Crystal record: Cs2Zn3N2S (P6/mmm)

The formula and the starting structure were drawn at random, so another structure may well be more stable.

The geometry is from PBE (Quantum ESPRESSO, 80 Ry cutoff) under symmetry constraints. Single-point runs followed with the hybrid HSE06@PBE (GPAW) and LAK (VASP). Values from the machine-learned potential MACE-MPA-0 follow a separate relaxation.

Computing times, on virtual CPUs of a shared server
Method | k-points | One run
PBE (Quantum ESPRESSO) | 5×5×4 | 3.1 min on 6 CPUs
LAK (VASP) | 5×5×4 | not given
HSE06@PBE (GPAW) | 3×3×2 | not given
MACE-MPA-0 | n/a | under 1 s on 1 CPU
One run is the wall time to compute the 8-atom cell from scratch, at fixed geometry with those k-points, plus any analysis of its bands, orbitals and charges, which differs between methods.

A machine-learned potential finds that this structure, once disturbed, distorts and gains at least 156 meV per atom. The formation energy's elemental references include the S8 molecule.

Property | PBE | HSE06@PBE | MACE-MPA-0 | LAK
Band gap (eV) | 0.28 | 0.99 | n/a | 0.48
Formation energy (eV/atom) | −0.137 | n/a | −0.099 | n/a
Volume per atom (Å³) | 30.80 | n/a | 29.72 | n/a

The PBE gap is so narrow that the bands may be crossed or inverted.

At 0 K, MACE-MPA-0 finds it unstable against strain.

data_Cs2Zn3N2S
_symmetry_space_group_name_H-M 'P6/mmm'
_symmetry_Int_Tables_number 191
_cell_length_a 6.302
_cell_length_b 6.302
_cell_length_c 7.163
_cell_angle_alpha 90
_cell_angle_beta 90
_cell_angle_gamma 120
loop_
_atom_site_label
_atom_site_fract_x
_atom_site_fract_y
_atom_site_fract_z
N1 0.3333 0.6667 0
S1 0 0 0.5
Zn1 0 0.5 0
Cs1 0.3333 0.6667 0.5